Relaxed structures from a DFT study of SiH3SiH2 adsorbed on Si-terminated CoSi2(111)

They can include metastable forms and reference structures, such as a clean host or a free molecule. Learned potentials proposed many of the starting structures, and made any amorphous part.

A slab (Co36H5Si74), relaxed in rev-vdW-DF2 with the first 54 atoms held:
115
Lattice="11.3475 0 0 -5.6737 9.8272 0 0 0 27.5" pbc="T T F"
Si 0 2.184 6
Si 3.783 2.184 6
Si 7.565 2.184 6
Si -1.891 5.46 6
Si 1.891 5.46 6
Si 5.674 5.46 6
Si -3.782 8.735 6
Si 0 8.735 6
Si 3.783 8.735 6
Co 1.891 1.092 6.772
Co 5.674 1.092 6.772
Co 9.456 1.092 6.772
Co 0 4.368 6.772
Co 3.783 4.368 6.772
Co 7.565 4.368 6.772
Co -1.891 7.643 6.772
Co 1.891 7.643 6.772
Co 5.674 7.643 6.772
Si 0 0 7.544
Si 3.783 0 7.544
Si 7.565 0 7.544
Si -1.891 3.276 7.544
Si 1.891 3.276 7.544
Si 5.674 3.276 7.544
Si -3.783 6.552 7.544
Si 0 6.552 7.544
Si 3.783 6.552 7.544
Si 1.891 1.092 9.088
Si 5.674 1.092 9.088
Si 9.456 1.092 9.088
Si 0 4.368 9.088
Si 3.783 4.368 9.088
Si 7.565 4.368 9.088
Si -1.891 7.643 9.088
Si 1.891 7.643 9.088
Si 5.674 7.643 9.088
Co 0 0 9.861
Co 3.783 0 9.861
Co 7.565 0 9.861
Co -1.891 3.276 9.861
Co 1.891 3.276 9.861
Co 5.674 3.276 9.861
Co -3.783 6.552 9.861
Co 0 6.552 9.861
Co 3.783 6.552 9.861
Si 0 2.184 10.633
Si 3.783 2.184 10.633
Si 7.565 2.184 10.633
Si -1.891 5.46 10.633
Si 1.891 5.46 10.633
Si 5.674 5.46 10.633
Si -3.782 8.735 10.633
Si 0 8.735 10.633
Si 3.783 8.735 10.633
Si -1.87 3.265 12.187
Si 1.911 3.283 12.193
Si 5.692 3.257 12.182
Si -3.762 6.544 12.184
Si 0.023 6.54 12.184
Si 3.802 6.541 12.18
Si -1.856 9.802 12.198
Si 1.902 9.805 12.189
Si 5.676 9.802 12.197
Co 0.018 2.169 12.929
Co 3.801 2.17 12.926
Co 7.584 2.165 12.925
Co 5.693 5.446 12.915
Co -1.872 5.457 12.93
Co -3.763 8.724 12.932
Co 1.915 5.479 12.967
Co 0.034 8.701 12.983
Co 3.774 8.709 12.967
Si 1.907 1.081 13.707
Si 5.688 1.081 13.711
Si 9.468 1.08 13.714
Si 0.015 4.362 13.694
Si 3.802 4.358 13.702
Si 7.577 4.355 13.691
Si -1.884 7.633 13.737
Si 5.688 7.628 13.706
Si 1.905 7.634 13.808
Si 0.007 2.183 15.239
Si 3.792 2.191 15.231
Si 7.568 2.191 15.227
Si -1.926 5.434 15.221
Si 5.701 5.426 15.2
Si -3.775 8.726 15.241
Si 1.932 5.456 15.275
Si 0.015 8.708 15.292
Si 3.769 8.716 15.277
Co 1.894 1.088 16.017
Co 5.672 1.074 16.015
Co 9.467 1.083 16.024
Co 0.002 4.372 15.988
Co 3.796 4.364 16.014
Co 7.567 4.357 16.007
Co 5.676 7.634 16.005
Co -1.916 7.626 16.109
Co 1.897 7.65 16.372
Si -0.032 6.495 16.595
Si 3.768 0.04 16.661
Si 7.571 0.104 16.696
Si -1.889 3.27 16.687
Si 1.891 3.27 16.689
Si 5.677 3.263 16.704
Si 3.906 6.485 16.704
Si 7.517 6.522 16.69
Si -5.664 9.823 16.681
H 2.773 7.468 17.657
Si -1.571 7.379 18.388
Si 0.948 7.56 18.578
H -1.951 6.096 19.068
H -1.949 8.501 19.315
H 1.077 8.887 19.266
H 1.525 6.502 19.463

A slab (Co36H5Si74), relaxed in rev-vdW-DF2 with the first 54 atoms held:
115
Lattice="11.3475 0 0 -5.6737 9.8272 0 0 0 27.5" pbc="T T F"
Si 0 2.184 6
Si 3.783 2.184 6
Si 7.565 2.184 6
Si -1.891 5.46 6
Si 1.891 5.46 6
Si 5.674 5.46 6
Si -3.782 8.735 6
Si 0 8.735 6
Si 3.783 8.735 6
Co 1.891 1.092 6.772
Co 5.674 1.092 6.772
Co 9.456 1.092 6.772
Co 0 4.368 6.772
Co 3.783 4.368 6.772
Co 7.565 4.368 6.772
Co -1.891 7.643 6.772
Co 1.891 7.643 6.772
Co 5.674 7.643 6.772
Si 0 0 7.544
Si 3.783 0 7.544
Si 7.565 0 7.544
Si -1.891 3.276 7.544
Si 1.891 3.276 7.544
Si 5.674 3.276 7.544
Si -3.783 6.552 7.544
Si 0 6.552 7.544
Si 3.783 6.552 7.544
Si 1.891 1.092 9.088
Si 5.674 1.092 9.088
Si 9.456 1.092 9.088
Si 0 4.368 9.088
Si 3.783 4.368 9.088
Si 7.565 4.368 9.088
Si -1.891 7.643 9.088
Si 1.891 7.643 9.088
Si 5.674 7.643 9.088
Co 0 0 9.861
Co 3.783 0 9.861
Co 7.565 0 9.861
Co -1.891 3.276 9.861
Co 1.891 3.276 9.861
Co 5.674 3.276 9.861
Co -3.783 6.552 9.861
Co 0 6.552 9.861
Co 3.783 6.552 9.861
Si 0 2.184 10.633
Si 3.783 2.184 10.633
Si 7.565 2.184 10.633
Si -1.891 5.46 10.633
Si 1.891 5.46 10.633
Si 5.674 5.46 10.633
Si -3.782 8.735 10.633
Si 0 8.735 10.633
Si 3.783 8.735 10.633
Si -1.859 3.264 12.196
Si 1.925 3.258 12.189
Si 5.708 3.258 12.19
Si -3.748 6.535 12.193
Si 0.033 6.534 12.193
Si 3.817 6.533 12.19
Si -5.635 9.804 12.196
Si -1.858 9.806 12.193
Si 1.919 9.803 12.196
Co 0.031 2.167 12.933
Co 3.815 2.167 12.93
Co 7.595 2.166 12.934
Co 1.923 5.443 12.93
Co 5.705 5.443 12.931
Co -1.862 5.453 12.945
Co -3.745 8.714 12.947
Co 0.022 8.713 12.948
Co 3.814 8.716 12.937
Si 1.919 1.079 13.709
Si 5.698 1.076 13.715
Si 9.482 1.077 13.711
Si 0.026 4.356 13.71
Si 3.808 4.354 13.705
Si 7.591 4.354 13.712
Si 1.915 7.628 13.716
Si 5.701 7.627 13.717
Si -1.866 7.629 13.759
Si 0.03 2.17 15.249
Si 3.81 2.188 15.238
Si 7.586 2.168 15.25
Si 1.929 5.441 15.24
Si 5.687 5.438 15.24
Si -1.865 5.457 15.263
Si -3.749 8.72 15.262
Si 0.015 8.714 15.266
Si 3.809 8.716 15.255
Co 1.919 1.08 16.011
Co 5.695 1.076 16.02
Co 9.481 1.077 16.014
Co 0.023 4.357 16.011
Co 3.808 4.357 16.011
Co 7.593 4.356 16.015
Co 1.911 7.631 16.021
Co 5.704 7.63 16.023
Co -1.872 7.63 16.144
Si 3.8 0.033 16.68
Si -1.87 3.256 16.678
Si 1.912 3.269 16.702
Si 5.692 3.268 16.704
Si 0.056 6.518 16.685
Si 3.801 6.54 16.709
Si 7.547 6.515 16.679
Si -5.657 9.822 16.698
Si 1.914 9.82 16.695
Si -1.964 7.714 18.523
H -3.05 8.644 19.016
H -0.689 8.268 19.113
H -1.67 4.562 19.347
Si -2.399 5.776 19.828
H 7.486 5.473 19.865
H -1.939 6.093 21.217

A slab (Co36H5Si74), relaxed in rev-vdW-DF2 with the first 54 atoms held:
115
Lattice="11.3475 0 0 -5.6737 9.8272 0 0 0 27.5" pbc="T T F"
Si 0 2.184 6
Si 3.783 2.184 6
Si 7.565 2.184 6
Si -1.891 5.46 6
Si 1.891 5.46 6
Si 5.674 5.46 6
Si -3.782 8.735 6
Si 0 8.735 6
Si 3.783 8.735 6
Co 1.891 1.092 6.772
Co 5.674 1.092 6.772
Co 9.456 1.092 6.772
Co 0 4.368 6.772
Co 3.783 4.368 6.772
Co 7.565 4.368 6.772
Co -1.891 7.643 6.772
Co 1.891 7.643 6.772
Co 5.674 7.643 6.772
Si 0 0 7.544
Si 3.783 0 7.544
Si 7.565 0 7.544
Si -1.891 3.276 7.544
Si 1.891 3.276 7.544
Si 5.674 3.276 7.544
Si -3.783 6.552 7.544
Si 0 6.552 7.544
Si 3.783 6.552 7.544
Si 1.891 1.092 9.088
Si 5.674 1.092 9.088
Si 9.456 1.092 9.088
Si 0 4.368 9.088
Si 3.783 4.368 9.088
Si 7.565 4.368 9.088
Si -1.891 7.643 9.088
Si 1.891 7.643 9.088
Si 5.674 7.643 9.088
Co 0 0 9.861
Co 3.783 0 9.861
Co 7.565 0 9.861
Co -1.891 3.276 9.861
Co 1.891 3.276 9.861
Co 5.674 3.276 9.861
Co -3.783 6.552 9.861
Co 0 6.552 9.861
Co 3.783 6.552 9.861
Si 0 2.184 10.633
Si 3.783 2.184 10.633
Si 7.565 2.184 10.633
Si -1.891 5.46 10.633
Si 1.891 5.46 10.633
Si 5.674 5.46 10.633
Si -3.782 8.735 10.633
Si 0 8.735 10.633
Si 3.783 8.735 10.633
Si -1.858 3.258 12.193
Si 1.926 3.257 12.189
Si 5.708 3.259 12.193
Si -3.749 6.53 12.193
Si 0.028 6.527 12.196
Si 3.821 6.529 12.196
Si -5.64 9.809 12.189
Si -1.857 9.809 12.19
Si 1.924 9.816 12.196
Co 0.032 2.168 12.93
Co 3.814 2.167 12.931
Co 7.595 2.177 12.945
Co -1.869 5.437 12.948
Co 1.923 5.44 12.937
Co 5.712 5.438 12.947
Co -3.75 8.719 12.93
Co 0.03 8.717 12.934
Co 3.813 8.719 12.933
Si 1.917 1.078 13.704
Si 5.7 1.078 13.712
Si 9.482 1.08 13.71
Si 0.024 4.352 13.716
Si 3.81 4.352 13.717
Si -1.867 7.627 13.715
Si 1.917 7.629 13.711
Si 5.702 7.63 13.709
Si 7.591 4.353 13.759
Si 0.038 2.165 15.24
Si 3.796 2.163 15.24
Si -3.755 8.739 15.238
Si 0.022 8.72 15.25
Si 3.813 8.721 15.249
Si 7.591 2.182 15.263
Si -1.876 5.438 15.266
Si 1.918 5.44 15.255
Si 5.707 5.444 15.262
Co 1.917 1.081 16.011
Co 5.701 1.08 16.015
Co 9.48 1.082 16.011
Co 0.02 4.355 16.021
Co 3.813 4.355 16.024
Co -1.87 7.627 16.02
Co 1.916 7.628 16.014
Co 5.701 7.631 16.011
Co 7.584 4.354 16.144
Si -1.835 3.242 16.685
Si 5.656 3.239 16.679
Si 1.91 3.264 16.709
Si 0.023 6.544 16.695
Si 3.8 6.546 16.698
Si -3.765 6.584 16.68
Si -5.653 9.82 16.702
Si -1.872 9.819 16.704
Si 1.912 9.808 16.679
Si 7.491 4.437 18.523
H 6.407 5.369 19.015
H -2.581 4.99 19.114
H 7.78 1.286 19.35
Si 7.052 2.501 19.828
H 5.589 2.199 19.863
H 7.509 2.817 21.218

A slab (Co36H5Si74), relaxed in rev-vdW-DF2 with the first 54 atoms held:
115
Lattice="11.3475 0 0 -5.6737 9.8272 0 0 0 27.5" pbc="T T F"
Si 0 2.184 6
Si 3.783 2.184 6
Si 7.565 2.184 6
Si -1.891 5.46 6
Si 1.891 5.46 6
Si 5.674 5.46 6
Si -3.782 8.735 6
Si 0 8.735 6
Si 3.783 8.735 6
Co 1.891 1.092 6.772
Co 5.674 1.092 6.772
Co 9.456 1.092 6.772
Co 0 4.368 6.772
Co 3.783 4.368 6.772
Co 7.565 4.368 6.772
Co -1.891 7.643 6.772
Co 1.891 7.643 6.772
Co 5.674 7.643 6.772
Si 0 0 7.544
Si 3.783 0 7.544
Si 7.565 0 7.544
Si -1.891 3.276 7.544
Si 1.891 3.276 7.544
Si 5.674 3.276 7.544
Si -3.783 6.552 7.544
Si 0 6.552 7.544
Si 3.783 6.552 7.544
Si 1.891 1.092 9.088
Si 5.674 1.092 9.088
Si 9.456 1.092 9.088
Si 0 4.368 9.088
Si 3.783 4.368 9.088
Si 7.565 4.368 9.088
Si -1.891 7.643 9.088
Si 1.891 7.643 9.088
Si 5.674 7.643 9.088
Co 0 0 9.861
Co 3.783 0 9.861
Co 7.565 0 9.861
Co -1.891 3.276 9.861
Co 1.891 3.276 9.861
Co 5.674 3.276 9.861
Co -3.783 6.552 9.861
Co 0 6.552 9.861
Co 3.783 6.552 9.861
Si 0 2.184 10.633
Si 3.783 2.184 10.633
Si 7.565 2.184 10.633
Si -1.891 5.46 10.633
Si 1.891 5.46 10.633
Si 5.674 5.46 10.633
Si -3.782 8.735 10.633
Si 0 8.735 10.633
Si 3.783 8.735 10.633
Si 1.927 3.256 12.194
Si 5.691 3.262 12.183
Si 9.457 3.253 12.196
Si -3.758 6.537 12.183
Si 3.805 6.538 12.186
Si 0.019 6.559 12.196
Si -5.655 9.819 12.182
Si -1.867 9.817 12.179
Si 1.911 9.824 12.188
Co 0.019 2.173 12.926
Co -1.872 5.444 12.93
Co 5.701 5.444 12.932
Co 1.911 5.451 12.929
Co -3.762 8.725 12.916
Co 3.801 8.726 12.926
Co 3.822 2.155 12.969
Co 7.555 2.167 12.983
Co 0.021 8.753 12.965
Si 1.902 1.077 13.705
Si 9.471 1.083 13.712
Si 0.016 4.358 13.706
Si 3.802 4.358 13.698
Si 7.583 4.363 13.736
Si -1.878 7.635 13.704
Si 1.908 7.638 13.714
Si 5.689 7.638 13.695
Si 5.687 1.082 13.807
Si 0.025 2.169 15.231
Si -1.882 5.454 15.241
Si 1.909 5.453 15.239
Si 5.689 5.5 15.222
Si -3.803 8.726 15.202
Si 3.812 8.728 15.226
Si 3.778 2.147 15.276
Si 7.554 2.182 15.292
Si 0.011 8.754 15.276
Co 1.899 1.078 16.018
Co 9.461 1.099 16.015
Co 0.016 4.364 16.014
Co 3.801 4.361 15.992
Co -1.881 7.642 16.002
Co 1.899 7.636 16.022
Co 5.682 7.644 16.013
Co 7.581 4.395 16.109
Co 5.695 1.082 16.365
Si 5.656 3.33 16.595
Si 11.345 0 16.707
Si -1.835 3.266 16.656
Si 1.897 3.275 16.694
Si 0.003 6.542 16.675
Si -3.767 6.604 16.688
Si 3.79 6.55 16.693
Si -1.997 9.748 16.705
Si 1.992 9.767 16.694
H 5.094 0.416 17.651
Si 7.195 4.216 18.385
Si 6.095 1.941 18.573
H 6.278 5.184 19.076
H 7.185 1.164 19.255
H 8.361 3.978 19.305
H 4.895 1.964 19.466
